Relaxed structures from a DFT study of an O vacancy in a stack of amorphous Al2O3 between Mo(110) electrodes with 6.2 more O per nm²

They can include metastable forms and reference structures, such as a clean host or a free molecule. Learned potentials proposed many of the starting structures, and made any amorphous part.

A periodic cell (Al66Mo80O112), relaxed in r2SCAN:
258
Lattice="10.3305 0 0 -0.961 10.8722 0 -0.2995 -0.2662 28.168" pbc="T T T"
Mo 1.627 2.433 0.007
Mo 9.386 2.958 0.019
Mo 6.517 3.819 0.021
Mo 8.805 5.807 0.027
Mo 6.897 1.103 0.11
Mo 4.267 1.663 0.1
Mo 1.065 5.257 0.092
Mo 3.434 9.919 0.061
Mo 0.836 10.596 0.093
Mo 3.587 7.227 0.178
Mo -0.44 9.552 2.125
Mo 7.28 10.158 2.129
Mo 2.953 0.702 2.215
Mo 0.303 1.384 2.248
Mo 7.956 2.004 2.214
Mo 2.692 3.425 2.176
Mo 0.015 4.067 2.248
Mo 7.702 4.772 2.188
Mo 2.437 6.129 2.216
Mo -0.213 6.868 2.221
Mo 7.464 7.506 2.169
Mo 4.85 8.155 2.195
Mo 4.634 10.811 2.249
Mo 5.329 2.707 2.257
Mo 5.08 5.432 2.251
Mo 2.166 8.863 2.27
Mo 9.415 0.359 4.416
Mo 1.502 2.397 4.448
Mo 3.9 4.431 4.442
Mo 6.301 6.474 4.414
Mo 1.006 7.847 4.414
Mo 8.68 8.536 4.434
Mo 6.817 1.028 4.467
Mo 4.154 1.704 4.463
Mo 9.177 3.102 4.456
Mo 6.552 3.727 4.463
Mo 1.24 5.143 4.453
Mo 8.925 5.803 4.465
Mo 3.649 7.162 4.454
Mo 6.057 9.2 4.458
Mo 3.435 9.866 4.463
Mo 0.766 10.548 4.452
Mo 2.697 3.394 6.648
Mo 5.069 5.413 6.628
Mo 7.488 7.538 6.623
Mo -0.441 9.56 6.615
Mo 2.975 0.666 6.714
Mo 0.298 1.395 6.662
Mo 7.995 2.015 6.718
Mo 5.385 2.676 6.684
Mo 0.033 4.095 6.706
Mo 7.713 4.78 6.682
Mo 2.44 6.113 6.658
Mo -0.228 6.837 6.714
Mo 4.869 8.117 6.705
Mo 2.219 8.822 6.713
Mo 7.249 10.225 6.743
Mo 4.671 10.798 6.789
Mo 8.823 5.947 8.765
Mo 6.148 6.208 8.791
Mo 0.978 7.966 8.807
Mo 9.684 0.473 8.873
Mo 4.211 1.619 8.859
Mo 1.578 2.356 8.9
Mo 9.223 3.303 8.907
Mo 6.645 3.578 8.931
Mo 3.945 4.257 8.851
Mo 1.346 5.113 8.857
Mo 8.759 8.744 8.898
Mo 6.046 8.802 8.947
Mo 0.902 10.529 8.879
Mo 3.548 9.695 8.974
Mo 3.574 7.092 9.064
Mo 6.872 1.093 9.156
O 7.489 7.399 10.047
O -0.303 4.983 10.131
O 7.131 10.318 10.142
O 2.631 1.118 10.217
O 1.726 6.662 10.238
O 5.019 0.347 10.273
O -0.043 2.157 10.29
O 2.32 3.844 10.257
O 4.59 5.693 10.259
O 4.541 8.486 10.537
O 6.525 4.2 10.966
Al 0.232 6.527 11.377
O 7.285 1.469 11.483
Al 3.707 0.37 11.605
Al 2.733 3.243 11.834
Al 5.282 5.15 11.84
Al 7.591 7.243 11.82
Al 8.163 -0.021 11.885
Al -0.08 2.166 12.066
Al 7.307 3.088 12.074
O 8.921 6.196 12.147
O 0.442 8.198 12.107
O 3.999 2.058 12.174
O 9.877 0.442 12.258
O 5.918 6.784 12.309
O 8.02 8.908 12.313
Al 4.61 8.145 12.4
O 1.292 10.464 12.376
Al -0.398 9.788 12.475
O 9 3.354 12.552
O 3.67 4.596 12.641
O 3.686 9.918 12.63
O 0.887 5.491 12.7
O 3.068 7.308 12.725
Al 2.008 8.826 12.822
O 1.406 2.731 12.903
O 6.071 3.814 13.324
Al 9.565 4.899 13.37
Al 2.48 5.775 13.396
O 6.57 10.531 13.579
Al 4.684 2.653 13.684
Al 7.764 9.31 14.063
Al 4.773 10.447 14.087
O 5.059 8.577 14.158
O 5.617 1.353 14.314
O -0.822 9.611 14.283
O 8.146 5.355 14.416
O 1.737 8.637 14.542
Al 1.731 3.215 14.773
O 0.07 4.082 14.818
O 3.379 2.485 14.883
Al 6.768 4.326 14.93
O 2.253 5.087 15.027
O 7.413 7.937 15.053
O -0.188 6.946 15.431
O 7.99 3.056 15.455
Al 0.167 8.715 15.475
Al 8.403 6.586 15.6
O 3.694 10.478 15.585
O 5.892 5.85 15.661
Al 5.623 7.708 15.651
Al 2.838 9.019 15.872
Al 4.689 1.471 15.98
O 5.562 3.387 16.111
Al 0.811 5.587 16.117
O 0.965 2.325 16.242
Al 9.608 3.182 16.27
O 3.907 7.711 16.352
O 1.37 9.285 16.808
Al 7.112 2.646 16.943
O 6.34 9.12 17.002
O 9.212 9.121 16.999
O 6.18 1.13 17.09
O -0.43 4.726 17.174
Al 5.577 4.96 17.243
O 8.096 6.656 17.323
O 1.723 6.42 17.442
O 3.487 1.381 17.477
O 8.774 2.159 17.621
Al 1.753 1.727 17.691
Al 7.78 8.351 17.684
O 7.125 4.251 17.826
Al 3.577 6.704 17.779
O 3.862 4.827 17.928
Al 5.706 10.505 17.905
Al 0.202 9.598 18.01
O 5.436 6.641 18.124
Al 8.693 5.269 18.509
O 1.165 0.338 18.632
O 4.201 9.923 18.591
Al 4.18 0.508 18.857
O 1.687 2.99 18.961
Al 1.156 6.854 19.079
O 7.559 0.334 19.305
Al 8.474 1.941 19.342
Al 2.968 4.179 19.274
O 2.96 7.6 19.27
O -0.514 6.454 19.451
O 7.565 8.216 19.481
O 0.333 8.661 19.491
Al 6.282 6.86 19.642
O 9.298 3.85 19.779
O 7.493 5.669 19.949
O 2.219 10.366 19.919
O 5.126 1.386 19.973
O 2.045 5.506 20.048
Al 0.452 3.031 20.235
Al 3.415 9.106 20.156
O 9.945 1.433 20.322
O 7.173 2.777 20.282
Al 9.159 7.913 20.397
Al 0.55 10.585 20.454
O 3.813 3.545 20.684
Al 6.48 0.413 20.803
O 4.926 6.631 20.754
Al 5.473 2.832 21.042
Al 7.804 4.304 20.986
Al 3.16 6.551 20.994
O 4.772 9.658 21.166
O -0.91 9.77 21.306
O 2.607 8.102 21.682
Al 9.519 0.508 21.847
O 1.916 0.717 21.823
O 1.095 3.557 21.826
O 6.157 4.408 21.9
O 6.916 10.617 21.949
O 6.04 1.558 22.209
Al 2.881 3.803 22.25
O 9.066 7.462 22.164
O 8.919 2.179 22.431
O 3.46 5.492 22.44
Al 5.333 5.932 22.432
Al 5.883 9.222 22.479
O 6.265 7.509 22.661
Al -0.431 3.597 22.836
Al -1.027 9.113 23.13
Al 2.941 0.852 23.2
Al 7.395 1.927 23.223
O 3.639 2.532 23.206
Al 8.907 5.993 23.186
Al 2.193 8.528 23.343
O -0.173 0.116 23.499
O 2.813 10.163 23.669
O 0.489 8.549 23.853
O 0.028 5.746 24.243
O 5.337 9.229 24.174
O 7.133 3.298 24.302
O 5.162 5.935 24.332
O 7.903 8.966 24.319
O 0.12 3.022 24.392
O 7.614 6.094 24.382
Al 6.6 7.651 24.539
O 7.386 0.845 24.604
O 2.492 7.284 24.592
Al 0.447 1.27 24.736
O 2.179 1.294 24.759
O 2.561 4.306 24.828
Al 6.455 4.785 25.035
Al 3.488 5.85 25.026
Al 4.108 10.253 24.956
Al 3.532 2.645 25.146
Al 0.66 7.235 25.179
Al 7.525 10.494 25.229
O 4.839 1.117 25.31
Al 0.819 4.427 25.337
Al 6.296 2.14 25.468
O 5.112 3.562 25.65
O 9.892 0.425 25.999
O 1.164 5.948 26.43
O 6.588 7.722 26.436
O -0.381 8.063 26.443
O 4.116 9.415 26.498
O 4.044 5.868 26.748
O 0.35 3.464 26.845
O 7.011 4.983 26.795
O 7.278 2.307 26.94
O 2.975 2.639 26.948
O 6.751 10.402 26.897
Mo 8.371 7.916 27.871
Mo 5.868 6.356 27.955
Mo 5.675 8.922 27.967
Mo 9.365 0.255 28.07
Mo 3.804 4.234 28.161
Mo 0.681 7.523 28.151

A periodic cell (Al66Mo80O112), relaxed in r2SCAN:
258
Lattice="10.3305 0 0 -0.961 10.8722 0 -0.2995 -0.2662 28.168" pbc="T T T"
Mo 1.596 2.448 0.018
Mo 9.367 2.964 -0.001
Mo 3.994 4.554 0.021
Mo 1.12 5.331 0.029
Mo 8.807 5.883 0.013
Mo 6.885 1.118 0.1
Mo 4.236 1.682 0.124
Mo 3.42 9.965 0.069
Mo 3.558 7.244 0.169
Mo 1.014 7.857 0.184
Mo -0.457 9.619 2.142
Mo 7.267 10.194 2.135
Mo 2.944 0.749 2.226
Mo 0.3 1.412 2.232
Mo 7.947 2.048 2.199
Mo 5.328 2.761 2.235
Mo 2.671 3.459 2.184
Mo 0.02 4.12 2.199
Mo 7.696 4.823 2.151
Mo 5.075 5.466 2.235
Mo 2.439 6.144 2.24
Mo 7.461 7.546 2.166
Mo 4.84 8.182 2.202
Mo -0.218 6.895 2.264
Mo 2.17 8.915 2.28
Mo 4.627 10.845 2.252
Mo 9.403 0.397 4.415
Mo 1.484 2.436 4.44
Mo 9.166 3.132 4.444
Mo 3.894 4.456 4.442
Mo 6.292 6.498 4.414
Mo 0.996 7.879 4.43
Mo 8.668 8.571 4.447
Mo 6.806 1.066 4.459
Mo 4.144 1.733 4.458
Mo 6.542 3.758 4.452
Mo 1.234 5.171 4.459
Mo 8.918 5.829 4.453
Mo 3.645 7.193 4.456
Mo 6.05 9.231 4.455
Mo 3.431 9.899 4.475
Mo 0.755 10.579 4.456
Mo 2.694 3.417 6.646
Mo 5.065 5.439 6.626
Mo 7.48 7.565 6.62
Mo -0.454 9.592 6.622
Mo 2.963 0.694 6.712
Mo 0.291 1.428 6.657
Mo 7.99 2.047 6.711
Mo 5.381 2.702 6.684
Mo 0.026 4.124 6.702
Mo 7.706 4.809 6.682
Mo 2.434 6.139 6.659
Mo -0.235 6.868 6.722
Mo 4.864 8.143 6.707
Mo 2.21 8.847 6.721
Mo 7.238 10.258 6.738
Mo 5.621 -0.048 6.786
Mo 8.81 5.973 8.763
Mo 6.134 6.225 8.791
Mo 0.965 7.993 8.811
Mo 9.681 0.512 8.867
Mo 4.206 1.637 8.864
Mo 1.574 2.381 8.902
Mo 9.219 3.328 8.903
Mo 6.636 3.59 8.928
Mo 3.93 4.273 8.855
Mo 1.342 5.134 8.856
Mo 6.024 8.809 8.948
Mo 8.726 8.791 8.903
Mo 0.894 10.552 8.883
Mo 3.539 9.713 8.973
Mo 3.563 7.103 9.065
Mo 6.865 1.119 9.162
O 7.492 7.401 10.046
O -0.309 5.006 10.124
O 7.176 10.296 10.127
O 2.626 1.138 10.223
O 1.714 6.681 10.234
O 5.013 0.358 10.274
O -0.047 2.174 10.284
O 2.314 3.863 10.26
O 4.592 5.7 10.258
O 4.535 8.493 10.537
O 6.519 4.188 10.961
Al 0.23 6.525 11.385
O 7.295 1.449 11.46
Al 3.709 0.371 11.613
Al 2.739 3.238 11.83
Al 5.283 5.142 11.843
Al 7.592 7.239 11.82
Al 8.176 -0.044 11.878
Al -0.078 2.162 12.062
Al 7.302 3.069 12.067
O 8.92 6.193 12.149
O 0.441 8.199 12.1
O 9.884 0.437 12.248
O 4.008 2.058 12.175
O 5.918 6.779 12.304
O 8.017 8.905 12.312
Al 4.61 8.137 12.404
O 1.296 10.462 12.377
O 8.995 3.345 12.537
Al -0.394 9.787 12.485
O 3.671 4.594 12.637
O 3.688 9.908 12.628
O 0.887 5.484 12.697
O 3.068 7.3 12.72
Al 2.01 8.82 12.821
O 1.411 2.721 12.89
O 6.073 3.801 13.317
Al 9.564 4.885 13.369
Al 2.479 5.767 13.398
O 6.574 10.521 13.573
Al 4.688 2.644 13.695
Al 7.761 9.296 14.069
Al 4.778 10.432 14.088
O 5.065 8.563 14.16
O 5.619 1.335 14.307
O -0.824 9.602 14.285
O 8.149 5.337 14.415
O 1.734 8.621 14.537
Al 1.732 3.197 14.768
O 0.07 4.052 14.799
O 3.375 2.463 14.877
Al 6.774 4.304 14.929
O 2.25 5.071 15.022
O 7.416 7.918 15.053
O 7.993 3.023 15.434
O -0.183 6.931 15.425
Al 0.165 8.705 15.482
Al 8.41 6.566 15.603
O 3.694 10.46 15.576
O 5.891 5.826 15.654
Al 5.626 7.687 15.659
Al 2.84 9 15.866
Al 4.69 1.448 15.98
O 5.559 3.355 16.089
Al 0.812 5.57 16.116
O 0.97 2.304 16.233
Al 9.609 3.152 16.258
O 3.906 7.692 16.352
O 1.379 9.276 16.801
Al 7.12 2.605 16.924
O 6.348 9.099 17.014
O 9.225 9.102 17
O 6.18 1.099 17.084
O -0.435 4.704 17.149
Al 5.576 4.93 17.235
O 8.101 6.631 17.324
O 1.725 6.395 17.442
O 3.495 1.36 17.477
O 8.776 2.115 17.599
Al 1.758 1.703 17.68
Al 7.794 8.327 17.688
O 7.125 4.208 17.796
Al 3.576 6.683 17.783
O 3.866 4.798 17.922
Al 5.719 10.489 17.921
Al 0.224 9.56 18.024
O 5.433 6.616 18.115
Al 8.684 5.211 18.507
O 1.172 0.312 18.623
O 4.208 9.91 18.609
Al 4.186 0.495 18.866
O 1.702 2.954 18.959
Al 1.136 6.811 19.077
O 7.577 0.331 19.308
Al 8.507 1.955 19.346
Al 2.978 4.146 19.27
O 2.973 7.576 19.283
O 0.346 8.546 19.437
O -0.522 6.362 19.48
O 7.582 8.177 19.485
Al 6.285 6.822 19.632
O 9.31 3.768 19.701
O 7.458 5.598 19.905
O 2.197 10.349 19.916
O 5.14 1.372 19.981
O 2.058 5.475 20.04
Al 0.463 3.018 20.24
Al 3.411 9.095 20.163
O -0.329 1.389 20.338
O 7.208 2.755 20.331
Al 9.189 7.868 20.376
Al 1.507 -0.169 20.468
O 3.821 3.516 20.683
Al 6.504 0.409 20.808
O 4.935 6.623 20.764
Al 5.495 2.822 21.047
Al 7.824 4.315 21.048
Al 3.164 6.532 20.98
O 4.772 9.656 21.182
O -0.833 9.765 21.293
O 2.607 8.073 21.696
O 1.13 3.513 21.81
Al 9.548 0.488 21.875
O 1.992 0.753 21.857
O 6.101 4.382 21.898
O 6.95 10.588 21.95
O 6.059 1.537 22.228
Al 2.893 3.781 22.233
O 9.087 7.463 22.154
Al 5.323 5.906 22.437
O 8.988 2.166 22.458
O 3.443 5.486 22.456
Al 5.892 9.216 22.485
O 6.25 7.496 22.698
Al -0.322 3.578 22.924
Al 8.825 5.901 23.033
Al -0.996 9.059 23.127
Al 3.017 0.844 23.232
Al 7.441 1.944 23.205
O 3.644 2.558 23.265
Al 2.209 8.487 23.35
O -0.118 0.034 23.503
O 2.844 10.112 23.677
O -0.057 5.168 23.779
O 0.505 8.488 23.933
O 5.413 9.275 24.203
O 7.127 3.305 24.288
O 5.176 5.877 24.337
O 7.958 8.924 24.348
O 0.2 2.811 24.437
O 7.665 6.09 24.385
Al 6.658 7.639 24.549
O 7.476 0.876 24.599
O 2.54 7.321 24.691
Al 0.532 1.121 24.771
O 2.267 1.187 24.816
O 2.554 4.307 24.915
Al 6.495 4.787 25.044
Al 3.508 5.825 25.025
Al 4.13 10.234 24.967
Al 3.545 2.637 25.186
Al 0.748 4.357 25.247
Al 7.529 10.458 25.221
O 4.893 1.106 25.274
Al 6.341 2.122 25.446
Al 0.831 7.554 25.468
O 5.165 3.543 25.759
O 9.941 0.293 26.027
O 0.671 5.933 26.156
O 6.574 7.731 26.438
O 4.108 9.398 26.511
O -0.151 8.48 26.696
O 7.047 5.008 26.801
O 4.041 5.895 26.751
O 7.297 2.313 26.927
O 0.313 3.497 26.87
O 6.727 10.418 26.887
O 2.967 2.634 26.967
Mo 5.862 6.364 27.956
Mo 8.32 7.988 27.961
Mo 5.666 8.937 27.972
Mo 9.325 0.285 28.064
Mo 6.16 3.543 28.116
Mo 0.495 10.319 28.162

A periodic cell (Al66Mo80O112), relaxed in r2SCAN:
258
Lattice="10.3305 0 0 -0.961 10.8722 0 -0.2995 -0.2662 28.168" pbc="T T T"
Mo 1.654 2.455 0.018
Mo 9.424 2.996 0.021
Mo 8.852 5.836 0.027
Mo 1.032 7.81 0.023
Mo 3.492 9.946 0.029
Mo 6.95 1.129 0.085
Mo 4.303 1.674 0.123
Mo 1.099 5.273 0.098
Mo 3.643 7.245 0.131
Mo 0.869 10.616 0.082
Mo -0.408 9.577 2.126
Mo 7.311 10.178 2.121
Mo 2.991 0.713 2.21
Mo 0.338 1.403 2.248
Mo 7.988 2.023 2.203
Mo 5.367 2.727 2.242
Mo 2.723 3.445 2.175
Mo 7.737 4.795 2.181
Mo 5.114 5.445 2.224
Mo 2.481 6.141 2.207
Mo -0.179 6.885 2.228
Mo 7.495 7.53 2.161
Mo 4.884 8.17 2.174
Mo 4.671 10.823 2.239
Mo 0.047 4.087 2.254
Mo 2.204 8.874 2.256
Mo 9.439 0.374 4.412
Mo 1.527 2.407 4.447
Mo 3.93 4.442 4.433
Mo 6.326 6.49 4.406
Mo 3.679 7.172 4.443
Mo 1.034 7.859 4.408
Mo 8.704 8.55 4.428
Mo 0.793 10.557 4.445
Mo 6.843 1.042 4.461
Mo 4.181 1.714 4.458
Mo 9.204 3.115 4.451
Mo 6.577 3.741 4.453
Mo 1.27 5.156 4.45
Mo 8.948 5.816 4.461
Mo 6.083 9.213 4.45
Mo 3.463 9.877 4.457
Mo 2.712 3.399 6.646
Mo 5.085 5.418 6.619
Mo 7.502 7.545 6.614
Mo -0.423 9.565 6.608
Mo 2.991 0.672 6.71
Mo 0.313 1.399 6.658
Mo 8.009 2.024 6.715
Mo 5.401 2.684 6.682
Mo 0.047 4.1 6.704
Mo 7.728 4.787 6.675
Mo 2.456 6.119 6.652
Mo -0.212 6.842 6.709
Mo 4.886 8.125 6.698
Mo 2.237 8.827 6.708
Mo 7.266 10.231 6.738
Mo 4.687 10.806 6.785
Mo 3.947 4.255 8.845
Mo 8.832 5.949 8.759
Mo 6.154 6.207 8.78
Mo 0.988 7.964 8.803
Mo 9.688 0.466 8.871
Mo 4.214 1.62 8.858
Mo 1.578 2.355 8.897
Mo 9.226 3.304 8.905
Mo 6.651 3.581 8.934
Mo 1.353 5.115 8.854
Mo 8.773 8.74 8.893
Mo 6.054 8.806 8.941
Mo 0.903 10.53 8.874
Mo 3.557 9.696 8.969
Mo 6.873 1.088 9.15
Mo 3.577 7.096 9.058
O 7.488 7.4 10.039
O -0.298 4.984 10.133
O 7.119 10.33 10.143
O 2.627 1.112 10.213
O 4.589 5.696 10.247
O 1.725 6.661 10.238
O 5.016 0.345 10.274
O -0.046 2.159 10.295
O 2.321 3.843 10.255
O 4.549 8.485 10.536
O 6.5 4.182 10.983
Al 0.217 6.512 11.367
O 7.267 1.458 11.508
Al 3.693 0.356 11.597
Al 2.714 3.237 11.835
Al 5.256 5.146 11.829
Al 7.572 7.229 11.81
Al 8.143 -0.035 11.895
Al -0.104 2.16 12.068
Al 7.282 3.077 12.092
O 8.903 6.186 12.141
O 0.417 8.189 12.095
O 3.974 2.045 12.174
O 9.858 0.435 12.263
O 5.901 6.769 12.308
O 7.984 8.897 12.306
Al 4.597 8.134 12.394
O 1.276 10.453 12.379
Al -0.418 9.78 12.471
O 8.974 3.338 12.582
O 3.652 4.593 12.64
O 3.67 9.901 12.631
O 0.862 5.486 12.708
O 3.053 7.296 12.707
Al 1.987 8.808 12.809
O 1.379 2.74 12.906
O 6.05 3.78 13.357
Al 9.53 4.903 13.379
Al 2.457 5.774 13.394
O 6.549 10.507 13.597
Al 4.66 2.625 13.684
Al 7.729 9.262 14.061
Al 4.748 10.418 14.092
O 5.04 8.543 14.162
O 5.588 1.326 14.325
O -0.858 9.584 14.275
O 8.089 5.339 14.399
O 1.708 8.583 14.526
Al 1.698 3.223 14.764
O 0.024 4.103 14.849
O 3.347 2.479 14.874
Al 6.707 4.323 14.966
O 2.226 5.092 15.031
O 7.388 7.88 15.047
O -0.233 6.921 15.433
Al 0.132 8.685 15.45
Al 8.367 6.536 15.618
O 3.66 10.444 15.585
O 7.926 3.196 15.672
Al 5.592 7.655 15.662
O 5.884 5.784 15.763
Al 2.794 8.987 15.865
Al 4.653 1.459 15.981
O 5.51 3.337 16.143
Al 0.8 5.602 16.132
O 0.933 2.33 16.21
Al 9.598 3.199 16.329
O 3.864 7.675 16.342
O 1.309 9.299 16.762
O 6.249 8.932 16.987
O 9.144 9.088 17.001
O 6.148 1.036 17.073
Al 7.034 2.564 17.075
O -0.402 4.734 17.245
Al 5.422 4.824 17.33
O 8.101 6.566 17.369
O 3.459 1.437 17.485
O 1.661 6.502 17.453
O 8.789 2.056 17.603
Al 1.719 1.765 17.661
Al 7.749 8.29 17.716
Al 3.532 6.698 17.784
Al 5.578 10.342 17.807
O 3.686 4.812 17.88
Al 0.151 9.613 17.973
O 5.367 6.535 18.158
O 6.63 3.84 18.313
O 1.107 0.364 18.544
O 4.056 9.952 18.544
Al 8.915 5.397 18.672
Al 4.139 0.58 18.882
O 1.51 3.027 18.91
O 7.609 -0.071 19.127
Al 1.176 6.984 19.11
Al 8.628 1.371 19.188
Al 2.794 4.202 19.247
O 2.967 7.654 19.27
O 7.581 8.151 19.51
O 0.315 8.709 19.454
O -0.444 6.519 19.609
Al 6.283 6.815 19.628
O 9.168 3.862 19.705
O 7.486 5.613 19.878
O 2.149 10.458 19.947
O 5.062 1.448 20.039
O 2.012 5.588 20.036
Al 7.263 3.874 20.123
Al 0.284 3.045 20.214
Al 3.363 9.184 20.16
O -0.278 1.302 20.326
O 7.457 2.11 20.263
Al 1.428 -0.132 20.443
Al 9.176 7.987 20.487
O 3.524 3.486 20.643
Al 6.563 0.529 20.74
O 4.934 6.594 20.742
Al 3.169 6.586 20.977
O 4.785 9.716 21.081
O -0.878 9.77 21.349
Al 4.933 2.633 21.434
O 5.998 4.152 21.539
O 2.627 8.145 21.67
O 0.962 3.574 21.779
Al 9.528 0.516 21.931
O 1.873 0.759 21.879
O 6.952 10.601 21.897
Al 2.685 3.868 22.204
O 9.107 7.489 22.242
O 5.992 1.447 22.281
Al 5.36 5.805 22.34
O 3.413 5.488 22.39
Al 5.874 9.214 22.381
O 8.948 2.162 22.461
O 6.251 7.48 22.642
Al -0.542 3.668 22.843
O 3.72 2.568 22.948
Al 2.987 0.875 23.174
Al 7.38 1.961 23.17
Al -0.961 9.11 23.176
Al 8.985 5.976 23.254
Al 2.251 8.56 23.342
O -0.166 0.131 23.576
O 2.863 10.203 23.639
O 0.572 8.619 23.907
O 5.387 9.256 24.102
O 7.042 3.331 24.233
O 5.162 5.726 24.198
O 0.156 3.094 24.377
O 0.075 5.881 24.411
O 7.621 6.143 24.403
O 7.976 8.997 24.356
Al 6.679 7.729 24.497
O 7.446 0.893 24.593
O 2.582 7.312 24.579
Al 0.506 1.368 24.727
O 2.255 1.421 24.694
O 2.611 4.288 24.796
Al 4.195 10.315 24.886
Al 6.5 4.823 25.047
Al 3.542 5.843 24.965
O 4.872 1.191 25.194
Al 3.587 2.661 25.229
Al 0.762 7.321 25.25
Al 7.65 10.578 25.192
Al 0.855 4.486 25.337
Al 6.352 2.157 25.46
O 5.166 3.568 25.808
O -0.344 0.521 26.021
O 6.593 7.745 26.403
O 1.319 6.015 26.506
O -0.293 8.156 26.497
O 4.185 9.527 26.456
O 4.121 5.905 26.686
O 0.407 3.503 26.837
O 7.078 5.009 26.796
O 7.357 2.333 26.915
O 6.845 10.429 26.869
O 2.997 2.64 26.968
Mo 5.911 6.398 27.93
Mo 8.424 7.96 27.882
Mo 5.721 8.96 27.929
Mo 9.413 0.284 28.072
Mo 3.858 4.276 28.126
Mo 6.25 3.559 28.151
